Relaxed structures from a DFT study of Si substituting for Al at the coincidence interface of Al-terminated θ-CuAl2(001) with TiN(001)

They can include metastable forms and reference structures, such as a clean host or a free molecule. Learned potentials proposed many of the starting structures, and made any amorphous part.

A periodic cell (Al47Cu24N32SiTi32), relaxed in r2SCAN with the first 28 atoms held:
136
Lattice="6.0007 6.0007 0 -6.0007 6.0007 0 0 0 23.5933" pbc="T T T"
N 0.002 0.001 19.098
Ti 1.493 1.511 19.114
N -2.999 3.001 19.098
N 0.002 3.002 19.076
N 3.002 3.002 19.098
Ti -4.49 4.511 19.114
Ti -1.49 4.492 19.114
Ti 1.511 4.511 19.114
N -2.999 6.002 19.076
N 0.002 6.002 19.098
N 3.002 6.002 19.076
Ti -1.508 7.493 19.114
Ti 1.493 7.511 19.114
Ti 4.493 7.493 19.114
N 0.002 9.002 19.076
Ti -1.49 10.494 19.114
Cu 0.002 0.001 21.013
Cu -2.999 3.001 21.013
Cu 3.002 3.002 21.013
Cu 0.002 6.002 21.013
Al 0.997 2.007 22.212
Al -0.994 3.996 22.212
Al -3.994 5.007 22.212
Al 2.007 5.007 22.212
Al -2.004 6.997 22.212
Al 3.997 6.997 22.212
Al 0.997 8.007 22.212
Al -0.994 9.998 22.212
Al -0.961 2.044 1.025
Al 0.954 3.965 1.022
Al -2.046 5.045 1.019
Al 3.953 5.049 1.021
Al -3.961 6.966 1.026
Al 2.042 6.963 1.023
Al -0.961 8.042 1.028
Al 0.954 9.965 1.025
Cu -0.005 0.005 2.242
Cu -3.006 3.007 2.239
Cu 2.995 3.007 2.242
Cu -0.006 6.005 2.239
Al 0.956 2.039 3.423
Al -0.979 3.979 3.427
Al -3.973 5.042 3.433
Al 2.035 5.048 3.428
Al -2.044 6.974 3.429
Al 3.951 6.967 3.427
Al 0.951 8.047 3.421
Al -0.98 9.982 3.436
Cu -0.008 6.014 4.648
Cu 2.986 9.007 4.647
Cu 2.987 3.011 4.651
Cu 5.986 6.01 4.651
Al -0.966 2.061 5.825
Al 0.935 3.963 5.824
Al -2.065 5.061 5.843
Al 2.034 6.966 5.828
Al -0.979 8.063 5.85
Al 0.936 9.979 5.847
Al 3.963 5.031 5.87
Al -3.985 6.981 5.857
Cu 2.979 3.031 7.085
Cu -0.03 6.026 7.073
Cu 5.965 6.019 7.085
Cu 2.972 9.027 7.073
Al 3.929 7.024 8.147
Al 0.918 2.077 8.196
Al -0.962 3.959 8.197
Al -3.983 5.087 8.186
Al 1.97 5.062 8.151
Al -2.094 6.977 8.186
Al 0.896 8.098 8.154
Al -0.953 9.951 8.301
Cu -3.028 3.038 9.571
Cu 2.998 3.046 9.607
Cu -0.048 6.018 9.572
Cu 5.946 5.996 9.608
Si 3.609 5.388 10.08
Al -1.255 1.811 10.708
Al 1.183 4.25 10.708
Al -1.681 4.672 10.78
Al -4.409 7.402 10.782
Al -1.457 7.588 10.79
Al 1.402 7.588 10.772
Al 1.405 10.448 10.79
N -1.499 1.504 12.676
N -1.517 4.511 12.743
N 1.491 4.493 12.676
N -4.502 7.496 12.747
N 1.51 7.485 12.711
Ti 3.04 3.065 12.833
Ti 3.057 5.939 12.774
Ti 0.017 6 12.834
Ti 5.929 5.955 12.832
N -1.505 7.506 12.751
Ti 2.996 8.976 12.833
N -1.495 10.49 12.801
N 1.489 10.5 12.751
Ti 0.015 2.978 12.868
Ti -3.029 6.022 12.861
Ti -0.059 9.053 12.856
Ti -1.506 1.514 14.849
Ti 1.482 4.502 14.849
Ti 1.503 7.493 14.849
N -0.002 0.001 14.885
N -0.004 3.001 14.905
N 2.996 2.999 14.886
Ti -1.51 4.506 14.859
Ti 4.492 4.504 14.923
N -3.003 5.999 14.902
N -0.001 6 14.886
N 2.998 5.999 14.867
Ti -4.498 7.494 14.873
Ti -1.498 7.492 14.866
N 0.004 8.993 14.892
N 2.998 8.999 14.886
Ti 1.506 10.494 14.866
N 1.498 1.502 17.036
Ti 0.005 2.996 16.996
Ti 2.999 3.006 17.005
N -4.499 4.501 17.036
N -1.498 4.499 17.033
N 1.504 4.503 17.029
Ti -3.003 6.003 17.002
Ti 0.009 5.999 16.999
Ti 3.006 5.995 16.998
Ti 5.995 6.002 17.004
N -1.501 7.499 17.036
N 1.5 7.501 17.027
N 4.498 7.497 17.029
Ti -0.001 9.002 17.003
Ti 3.001 8.992 17
N -1.499 10.5 17.051
Cu -0.001 0.003 23.428
Cu -3.003 3.005 23.426
Cu 3 3.003 23.428
Cu -0.001 6.005 23.425

A periodic cell (Al47Cu24N32SiTi32), relaxed in r2SCAN with the first 28 atoms held:
136
Lattice="6.0007 6.0007 0 -6.0007 6.0007 0 0 0 23.5933" pbc="T T T"
N 0.002 0.001 19.098
Ti 1.493 1.511 19.114
N -2.999 3.001 19.098
N 0.002 3.002 19.076
N 3.002 3.002 19.098
Ti -4.49 4.511 19.114
Ti -1.49 4.492 19.114
Ti 1.511 4.511 19.114
N -2.999 6.002 19.076
N 0.002 6.002 19.098
N 3.002 6.002 19.076
Ti -1.508 7.493 19.114
Ti 1.493 7.511 19.114
Ti 4.493 7.493 19.114
N 0.002 9.002 19.076
Ti -1.49 10.494 19.114
Cu 0.002 0.001 21.013
Cu -2.999 3.001 21.013
Cu 3.002 3.002 21.013
Cu 0.002 6.002 21.013
Al 0.997 2.007 22.212
Al -0.994 3.996 22.212
Al -3.994 5.007 22.212
Al 2.007 5.007 22.212
Al -2.004 6.997 22.212
Al 3.997 6.997 22.212
Al 0.997 8.007 22.212
Al -0.994 9.998 22.212
Al -0.964 2.049 1.026
Al 0.949 3.966 1.025
Al 3.953 5.049 1.022
Al -2.049 5.051 1.022
Al -3.965 6.973 1.029
Al 2.034 6.974 1.03
Al -0.965 8.048 1.025
Al 0.948 9.968 1.026
Cu -0.012 0.012 2.237
Cu -3.011 3.016 2.24
Cu 2.989 3.015 2.237
Cu -0.012 6.012 2.24
Al 0.947 2.053 3.426
Al -0.983 3.986 3.438
Al -3.981 5.053 3.432
Al 2.019 5.052 3.431
Al -2.055 6.982 3.429
Al 3.948 6.984 3.427
Al 0.948 8.052 3.427
Al -0.979 9.985 3.432
Cu 2.978 3.019 4.649
Cu -0.019 0.025 4.651
Cu -0.02 6.023 4.653
Cu 2.979 9.02 4.652
Al -2.067 5.062 5.847
Al 3.927 5.07 5.829
Al -0.982 8.069 5.846
Al 0.931 9.987 5.845
Al -0.981 2.066 5.854
Al 0.936 3.985 5.854
Al -3.986 6.988 5.861
Al 2.015 6.986 5.859
Cu 2.975 3.037 7.091
Cu -0.03 6.032 7.082
Cu 5.962 6.028 7.09
Cu 2.97 9.029 7.082
Al -0.967 9.969 8.135
Al 0.923 2.078 8.184
Al -0.957 3.957 8.177
Al -3.98 5.091 8.177
Al 2.03 5.09 8.193
Al -2.099 6.973 8.174
Al 3.905 6.967 8.189
Al 0.909 8.09 8.212
Cu -3.027 3.029 9.579
Cu 3.032 3.067 9.643
Cu -0.038 6.018 9.578
Cu 5.924 5.964 9.642
Al 1.666 7.325 10.737
Al -1.383 1.663 10.755
Al 1.325 4.369 10.753
Al -1.565 4.556 10.796
Al -4.423 7.414 10.77
Al -1.491 7.503 10.798
Si -1.226 10.219 10.816
Al 1.485 10.481 10.797
N 1.496 1.498 12.747
N 1.506 4.493 12.714
N 4.496 4.5 12.661
N -1.499 7.499 12.748
N 1.502 7.492 12.715
N 4.502 7.49 12.716
N 1.497 10.494 12.748
Ti -0.001 0.019 12.845
Ti 2.977 2.996 12.845
N -1.508 4.502 12.764
Ti 0.012 5.992 12.847
Ti 2.995 5.999 12.836
Ti 0.025 8.97 12.833
Ti 3.002 8.984 12.848
Ti -0.01 3.005 12.854
Ti -3.003 5.997 12.858
N -0.002 2.998 14.901
Ti -1.509 4.505 14.882
Ti 1.503 4.492 14.863
N -3.002 5.999 14.902
N 0.002 5.997 14.894
N 2.998 5.999 14.873
Ti -4.498 7.495 14.875
Ti -1.502 7.5 14.871
Ti 1.499 7.497 14.863
Ti 4.504 7.495 14.863
N -2.999 8.997 14.89
N 0 8.997 14.891
N 3.002 8.997 14.894
Ti -1.496 10.493 14.866
Ti 1.497 10.499 14.871
N 0.002 11.997 14.89
N 1.498 1.503 17.038
Ti 0.001 3 17.004
Ti 3.002 3.003 16.999
N -4.499 4.501 17.036
N -1.498 4.498 17.039
N 1.502 4.503 17.034
Ti -2.997 5.999 17.003
Ti 0.003 6 17.006
Ti 3.004 5.998 16.995
Ti 5.997 5.999 16.999
N -1.501 7.499 17.036
N 1.498 7.503 17.034
N 4.498 7.499 17.034
Ti -0.003 9.004 17.002
Ti 3 8.996 17.005
N -1.499 10.5 17.026
Cu -0.002 0.006 23.425
Cu -3.005 3.006 23.426
Cu 2.996 3.007 23.425
Cu -0.002 6.007 23.426

A periodic cell (Al47Cu24N32SiTi32), relaxed in r2SCAN with the first 28 atoms held:
136
Lattice="6.0007 6.0007 0 -6.0007 6.0007 0 0 0 23.5933" pbc="T T T"
N 0.002 0.001 19.098
Ti 1.493 1.511 19.114
N -2.999 3.001 19.098
N 0.002 3.002 19.076
N 3.002 3.002 19.098
Ti -4.49 4.511 19.114
Ti -1.49 4.492 19.114
Ti 1.511 4.511 19.114
N -2.999 6.002 19.076
N 0.002 6.002 19.098
N 3.002 6.002 19.076
Ti -1.508 7.493 19.114
Ti 1.493 7.511 19.114
Ti 4.493 7.493 19.114
N 0.002 9.002 19.076
Ti -1.49 10.494 19.114
Cu 0.002 0.001 21.013
Cu -2.999 3.001 21.013
Cu 3.002 3.002 21.013
Cu 0.002 6.002 21.013
Al 0.997 2.007 22.212
Al -0.994 3.996 22.212
Al -3.994 5.007 22.212
Al 2.007 5.007 22.212
Al -2.004 6.997 22.212
Al 3.997 6.997 22.212
Al 0.997 8.007 22.212
Al -0.994 9.998 22.212
Al -0.967 2.056 1.013
Al 0.941 3.969 1.012
Al -2.053 5.054 1.015
Al 3.947 5.054 1.001
Al -3.968 6.975 1.014
Al 2.031 6.974 1.024
Al -0.962 8.057 1.011
Al 0.941 9.966 1.012
Cu -0.018 0.018 2.216
Cu -3.018 3.023 2.236
Cu 2.982 3.021 2.217
Cu -0.021 6.018 2.236
Al 0.93 2.067 3.389
Al -0.995 3.997 3.441
Al -3.99 5.057 3.408
Al 1.998 5.061 3.403
Al -2.061 6.988 3.403
Al 3.939 7.002 3.399
Al 0.939 8.059 3.422
Al -0.975 9.98 3.397
Cu -0.029 0.036 4.61
Cu 2.965 3.027 4.609
Cu -0.037 6.037 4.651
Cu 2.963 9.033 4.651
Al 3.856 5.141 5.689
Al -0.999 2.083 5.835
Al 0.918 4 5.835
Al -3.989 6.987 5.797
Al -0.986 8.079 5.814
Al 0.92 9.99 5.813
Al -2.059 5.051 5.857
Al 1.975 7.023 5.867
Cu -0.025 0.056 7.021
Cu 2.945 3.022 7.021
Cu -0.021 6.055 7.096
Cu 2.944 9.018 7.096
Al -1.095 10.097 7.914
Al -3.962 5.099 8.106
Al -2.109 6.954 8.104
Al 0.945 2.052 8.155
Al -0.943 3.942 8.164
Al 2.046 5.073 8.18
Al 3.924 6.951 8.178
Al 0.897 8.1 8.285
Cu -2.969 3.01 9.584
Cu -0.017 5.962 9.583
Cu -2.939 9.009 9.566
Cu -0.017 11.933 9.567
Si -0.484 9.48 10.108
Al 1.771 7.222 10.723
Al -1.395 1.553 10.776
Al 1.437 4.384 10.777
Al -1.465 4.458 10.823
Al -4.307 4.655 10.789
Al -1.662 7.3 10.788
Al -4.486 7.479 10.79
N 1.511 4.488 12.742
N -1.496 7.495 12.726
N 1.494 7.501 12.678
N 4.508 7.484 12.742
N 1.501 10.492 12.727
N -1.495 4.489 12.77
Ti 3.067 5.93 12.847
Ti 0.032 6.016 12.834
N -4.502 7.496 12.767
Ti -0.05 9.045 12.806
Ti 2.981 8.963 12.837
N -1.502 10.498 12.8
Ti 0.024 2.97 12.856
Ti -3.025 6.022 12.875
Ti -2.942 9.049 12.853
Ti -0.054 11.939 12.852
Ti 1.497 7.5 14.846
Ti -1.504 1.51 14.866
N 0.001 2.997 14.903
Ti -4.476 4.492 14.865
Ti -1.499 4.496 14.866
Ti 1.487 4.501 14.868
N -5.996 5.995 14.895
N -2.997 5.994 14.913
N 0.005 5.996 14.89
N 2.997 6 14.886
Ti -4.5 7.498 14.884
Ti -1.495 7.474 14.865
N -2.998 8.995 14.895
N 0.004 8.993 14.878
N 3.003 8.995 14.891
Ti -1.491 10.487 14.929
N 1.499 1.502 17.041
Ti 0.007 2.994 17.005
N -4.499 4.499 17.035
N -1.497 4.498 17.036
N 1.503 4.503 17.037
Ti -3.003 6.003 17
Ti 0.005 6.005 17.005
Ti 3.005 5.997 17.002
N -1.499 7.499 17.035
N 1.499 7.502 17.027
N 4.498 7.498 17.037
Ti -2.994 9.002 17.007
Ti -0.003 9.005 17
Ti 2.995 8.995 17.003
Ti -0.001 11.995 17.007
N -1.498 10.5 17.055
Cu -0.003 0.009 23.416
Cu -3.006 3.007 23.424
Cu 2.994 3.008 23.415
Cu -0.004 6.008 23.424

A slab (Al47Cu24N32SiTi32), relaxed in r2SCAN with the first 28 atoms held:
136
Lattice="6.0007 6.0007 0 -6.0007 6.0007 0 0 0 34.26" pbc="T T F"
N 0.001 3.001 12.831
N -2.999 6.002 12.831
N 3.002 6.001 12.831
N 0.001 9.002 12.831
N 0.001 0.001 12.852
Ti 1.492 1.51 12.868
N -2.999 3.001 12.852
N 3.002 3.001 12.852
Ti -4.491 4.51 12.868
Ti -1.49 4.492 12.868
Ti 1.51 4.51 12.868
N 0.001 6.001 12.852
Ti -1.508 7.493 12.868
Ti 1.492 7.511 12.868
Ti 4.493 7.492 12.868
Ti -1.49 10.493 12.868
Cu 0.001 0.001 14.768
Cu -2.999 3.001 14.768
Cu 3.002 3.001 14.768
Cu 0.001 6.001 14.768
Al 0.996 2.006 15.966
Al -0.994 3.996 15.966
Al -3.994 5.006 15.966
Al 2.007 5.006 15.966
Al -2.004 6.997 15.966
Al 3.997 6.996 15.966
Al 0.996 8.007 15.966
Al -0.994 9.997 15.966
N -1.499 1.501 6.492
N 1.502 1.501 6.493
N -4.499 4.501 6.492
N -1.498 4.501 6.493
N 1.502 4.501 6.492
N 4.502 4.501 6.493
N -1.499 7.502 6.492
N 1.501 7.502 6.494
Ti 0.002 0.001 6.655
Ti -2.999 3.001 6.655
Ti 0.002 3.001 6.654
Ti 3.002 3.001 6.655
Ti -2.999 6.001 6.654
Ti 0.002 6.002 6.655
Ti 3.002 6.001 6.654
Ti 0.001 9.002 6.654
N 0.002 0.001 8.643
N -2.999 3.001 8.643
N 0.001 3.001 8.63
N 3.002 3.001 8.643
N -2.999 6.001 8.63
N 0.001 6.001 8.643
N 3.002 6.001 8.63
N 0.002 9.002 8.63
Ti -1.499 1.5 8.662
Ti 1.502 1.501 8.661
Ti -4.499 4.502 8.662
Ti -1.498 4.5 8.662
Ti 1.502 4.502 8.662
Ti -1.499 7.501 8.662
Ti 1.502 7.502 8.662
Ti -1.498 10.501 8.662
Ti 0.001 3.001 10.745
Ti -2.999 6.002 10.745
Ti 3.002 6.001 10.745
Ti 0.001 9.002 10.745
Ti 0.002 0.001 10.752
N -1.5 1.499 10.803
N 1.5 1.502 10.802
Ti -2.999 3.001 10.752
Ti 3.002 3.001 10.752
N -4.498 4.503 10.803
N -1.497 4.5 10.802
N 1.503 4.503 10.803
Ti 0.001 6.002 10.752
N -1.5 7.5 10.803
N 1.5 7.503 10.802
N -1.497 10.5 10.802
Cu 0.001 0 17.175
Cu -2.998 3.001 17.172
Cu 0.001 6.001 17.173
Cu -2.999 9.001 17.174
Al -2.045 5.045 18.35
Al 2.047 6.958 18.348
Al -0.953 2.045 18.353
Al 0.955 3.957 18.352
Al 3.954 5.046 18.352
Al -3.952 6.955 18.352
Al -0.951 8.045 18.353
Al 0.955 9.957 18.352
Cu -3 3 19.567
Cu -5.997 6.001 19.57
Cu 0.003 6.001 19.568
Cu -2.999 9 19.569
Al 0.962 2.038 20.742
Al -0.961 3.963 20.737
Al -3.959 5.04 20.741
Al 2.045 5.041 20.737
Al -2.039 6.962 20.74
Al 3.961 6.96 20.737
Al 0.959 8.043 20.737
Al -0.963 9.966 20.741
Cu -0.001 -0.001 21.955
Cu -3 3 21.952
Cu 0.003 6.001 21.953
Cu -2.999 9.001 21.955
Al -0.956 2.045 23.124
Al 0.96 3.957 23.125
Al 3.966 5.036 23.15
Al -2.048 5.052 23.133
Al -3.965 6.966 23.148
Al 2.045 6.958 23.13
Al -0.964 8.044 23.143
Al 0.96 9.966 23.142
Cu -3.003 3.016 24.35
Cu -0.014 6.005 24.35
Cu 2.998 3.01 24.361
Cu 5.995 6.005 24.36
Al 0.943 2.055 25.507
Al -0.956 3.959 25.515
Al 2.019 5.049 25.484
Al -3.97 5.068 25.527
Al -2.066 6.976 25.528
Al 3.953 6.986 25.482
Al 0.937 8.062 25.48
Al -0.944 9.949 25.531
Cu -2.989 3.012 26.814
Cu -0.008 5.991 26.815
Cu 3.024 3.058 26.856
Cu 5.946 5.978 26.855
Si 3.768 5.237 27.502
Al -0.914 2.097 27.738
Al 0.901 3.914 27.737
Al -2.134 5.137 27.728
Al 2.017 6.988 27.736
Al -3.977 6.982 27.78
Al -0.897 8.057 27.763
Al 0.942 9.897 27.761

A slab (Al47Cu24N32SiTi32), relaxed in r2SCAN with the first 28 atoms held:
136
Lattice="6.0007 6.0007 0 -6.0007 6.0007 0 0 0 34.26" pbc="T T F"
N 0.001 3.001 12.831
N -2.999 6.002 12.831
N 3.002 6.001 12.831
N 0.001 9.002 12.831
N 0.001 0.001 12.852
Ti 1.492 1.51 12.868
N -2.999 3.001 12.852
N 3.002 3.001 12.852
Ti -4.491 4.51 12.868
Ti -1.49 4.492 12.868
Ti 1.51 4.51 12.868
N 0.001 6.001 12.852
Ti -1.508 7.493 12.868
Ti 1.492 7.511 12.868
Ti 4.493 7.492 12.868
Ti -1.49 10.493 12.868
Cu 0.001 0.001 14.768
Cu -2.999 3.001 14.768
Cu 3.002 3.001 14.768
Cu 0.001 6.001 14.768
Al 0.996 2.006 15.966
Al -0.994 3.996 15.966
Al -3.994 5.006 15.966
Al 2.007 5.006 15.966
Al -2.004 6.997 15.966
Al 3.997 6.996 15.966
Al 0.996 8.007 15.966
Al -0.994 9.997 15.966
N -1.499 1.501 6.492
N 1.501 1.501 6.493
N -4.499 4.501 6.492
N -1.499 4.501 6.493
N 1.501 4.501 6.492
N 4.502 4.501 6.493
N -1.499 7.502 6.492
N 1.501 7.502 6.493
Ti 0.001 0.001 6.655
Ti -2.999 3.001 6.655
Ti 0.001 3.001 6.654
Ti 3.001 3.001 6.655
Ti -2.999 6.001 6.654
Ti 0.001 6.002 6.655
Ti 3.002 6.001 6.654
Ti 0.001 9.002 6.653
N 0.001 0.001 8.642
N -2.999 3.001 8.643
N 0.001 3.001 8.63
N 3.002 3.001 8.643
N -2.999 6.001 8.63
N 0.001 6.002 8.643
N 3.002 6.001 8.63
N 0.001 9.002 8.63
Ti -1.5 1.5 8.662
Ti 1.501 1.502 8.662
Ti -4.499 4.502 8.662
Ti -1.499 4.5 8.661
Ti 1.502 4.502 8.662
Ti 4.502 4.501 8.661
Ti -1.499 7.501 8.662
Ti 1.501 7.502 8.661
Ti 0.001 3.001 10.745
Ti -2.999 6.002 10.745
Ti 3.002 6.001 10.745
Ti 0.001 9.002 10.745
Ti 0.001 0.001 10.752
N 1.5 1.503 10.802
Ti -2.999 3.001 10.752
Ti 3.002 3.001 10.752
N -4.498 4.503 10.803
N -1.497 4.5 10.802
N 1.503 4.503 10.803
Ti 0.001 6.002 10.752
N -1.501 7.5 10.803
N 1.5 7.503 10.802
N 4.5 7.5 10.803
N -1.497 10.5 10.802
Cu -2.998 3.001 17.171
Cu -5.999 6 17.175
Cu 0.001 6.001 17.17
Cu -2.998 9.001 17.175
Al 0.956 3.951 18.349
Al -3.951 6.953 18.349
Al 2.052 6.952 18.347
Al -0.948 2.042 18.351
Al -2.041 5.04 18.354
Al 3.962 5.039 18.36
Al -0.949 8.045 18.353
Al 0.955 9.954 18.353
Cu -5.99 5.996 19.574
Cu 0.009 5.998 19.564
Cu -2.996 8.99 19.574
Cu 3.003 8.992 19.564
Al 0.964 2.035 20.75
Al -0.949 3.95 20.728
Al -3.95 5.029 20.738
Al 2.049 5.03 20.73
Al 3.969 6.95 20.73
Al -2.03 6.951 20.737
Al 0.965 8.034 20.74
Al -0.951 9.953 20.746
Cu 0.011 5.994 21.949
Cu 3.008 8.988 21.949
Cu -5.984 5.99 21.963
Cu -2.991 8.983 21.962
Al -0.947 2.028 23.113
Al 0.971 3.946 23.109
Al -2.006 5.004 23.147
Al 3.983 5.017 23.149
Al -3.937 6.935 23.148
Al 2.06 6.939 23.133
Al -0.946 8.018 23.149
Al 0.984 9.944 23.15
Cu -2.957 2.962 24.359
Cu -5.957 6.012 24.366
Cu 0.035 5.955 24.357
Cu -3.015 8.955 24.364
Si 0.98 2.009 25.544
Al -0.857 3.858 25.502
Al -3.896 4.996 25.51
Al 2.088 5.033 25.506
Al -2.003 6.894 25.508
Al 3.964 6.913 25.512
Al 0.994 8.002 25.521
Al -0.904 9.905 25.488
Cu -2.935 2.957 26.836
Cu 0.039 5.932 26.831
Cu -5.961 5.968 26.799
Cu -2.969 8.956 26.794
Al 3.967 5.028 27.734
Al -2.08 5.078 27.729
Al -0.881 8.036 27.733
Al 0.96 9.881 27.735
Al -0.873 2.014 27.783
Al 0.998 3.883 27.787
Al -3.936 6.935 27.755
Al 2.126 6.869 27.754

A slab (Al47Cu24N32SiTi32), relaxed in r2SCAN with the first 28 atoms held:
136
Lattice="6.0007 6.0007 0 -6.0007 6.0007 0 0 0 34.26" pbc="T T F"
N 0.001 3.001 12.831
N -2.999 6.002 12.831
N 3.002 6.001 12.831
N 0.001 9.002 12.831
N 0.001 0.001 12.852
Ti 1.492 1.51 12.868
N -2.999 3.001 12.852
N 3.002 3.001 12.852
Ti -4.491 4.51 12.868
Ti -1.49 4.492 12.868
Ti 1.51 4.51 12.868
N 0.001 6.001 12.852
Ti -1.508 7.493 12.868
Ti 1.492 7.511 12.868
Ti 4.493 7.492 12.868
Ti -1.49 10.493 12.868
Cu 0.001 0.001 14.768
Cu -2.999 3.001 14.768
Cu 3.002 3.001 14.768
Cu 0.001 6.001 14.768
Al 0.996 2.006 15.966
Al -0.994 3.996 15.966
Al -3.994 5.006 15.966
Al 2.007 5.006 15.966
Al -2.004 6.997 15.966
Al 3.997 6.996 15.966
Al 0.996 8.007 15.966
Al -0.994 9.997 15.966
Si -1.499 10.501 4.844
N -1.498 1.522 6.529
N 1.502 1.501 6.484
N -4.476 4.501 6.528
N -1.498 4.501 6.499
N 1.479 4.5 6.528
N -1.499 7.479 6.528
N 1.502 7.501 6.478
Ti 2.951 2.952 6.576
Ti -5.948 6.05 6.576
Ti 2.95 6.051 6.577
Ti 0.054 8.951 6.577
N -1.499 10.502 6.633
Ti -2.981 3.018 6.663
Ti -0.02 3.021 6.661
Ti -2.977 5.98 6.661
Ti -0.017 5.983 6.663
N 0.001 0 8.622
N -2.999 3 8.645
N 0.001 3.001 8.634
N -2.998 6 8.634
N 0.002 6.001 8.645
N 3.002 6.001 8.61
N -2.998 9.002 8.622
N 0.002 9.001 8.61
Ti -1.498 10.501 8.59
Ti 1.501 1.501 8.681
Ti -1.498 4.5 8.681
Ti 1.54 4.498 8.662
Ti -1.503 7.539 8.662
Ti 1.502 7.502 8.683
Ti 4.506 7.462 8.662
Ti 1.464 10.506 8.662
Ti -0.007 3.01 10.743
Ti -2.99 5.992 10.743
N 1.5 1.502 10.802
Ti -2.992 3.008 10.751
Ti 2.995 2.994 10.767
N -4.497 4.503 10.805
N -1.497 4.5 10.809
N 1.504 4.502 10.805
Ti -5.992 6.008 10.767
Ti -0.006 5.994 10.751
Ti 2.985 6.017 10.757
N -1.501 7.5 10.805
N 1.5 7.503 10.802
N 4.5 7.5 10.804
Ti 0.017 8.986 10.756
N -1.497 10.5 10.788
Cu 0.001 0.001 17.173
Cu -2.999 3 17.176
Cu 3.001 3.001 17.173
Cu 0.002 6 17.176
Al -0.953 2.045 18.358
Al 0.954 3.954 18.357
Al -2.045 5.043 18.356
Al 3.96 5.04 18.357
Al -3.955 6.957 18.354
Al 2.042 6.96 18.36
Al -0.951 8.045 18.357
Al 0.953 9.955 18.355
Cu -3 3.001 19.568
Cu -6 6 19.566
Cu -0.002 5.999 19.569
Cu -3 8.998 19.567
Al 0.966 2.033 20.745
Al -0.957 3.957 20.748
Al -3.964 5.034 20.746
Al 2.034 5.035 20.744
Al -2.038 6.962 20.747
Al 3.963 6.963 20.741
Al -0.955 9.958 20.739
Al 0.962 8.036 20.758
Cu -2.997 3 21.955
Cu -0.005 5.995 21.957
Cu -2.997 8.999 21.954
Cu 0.001 11.997 21.953
Al -0.959 2.035 23.142
Al 0.964 3.958 23.145
Al 3.968 5.031 23.147
Al -2.037 5.033 23.167
Al -3.956 6.955 23.153
Al 2.044 6.954 23.154
Al -0.948 8.043 23.155
Al 0.955 9.945 23.152
Cu -2.989 8.996 24.35
Cu 0.002 11.987 24.347
Cu 0.016 5.994 24.36
Cu 3.003 8.985 24.357
Al 0.939 2.054 25.5
Al -0.957 3.953 25.532
Al -3.95 5.041 25.505
Al 2.075 5.037 25.489
Al -2.042 6.95 25.506
Al 3.965 6.923 25.481
Al 0.936 8.063 25.529
Al -1.013 10.009 25.619
Cu 0.013 0.028 26.79
Cu 2.963 2.984 26.792
Cu 0.019 6.022 26.83
Cu 2.975 8.989 26.823
Al 2.284 6.728 27.663
Al -0.943 2.07 27.773
Al 0.907 3.915 27.763
Al -2.067 5.07 27.782
Al -3.932 6.925 27.785
Al -0.946 8.1 27.762
Al 0.894 9.938 27.757
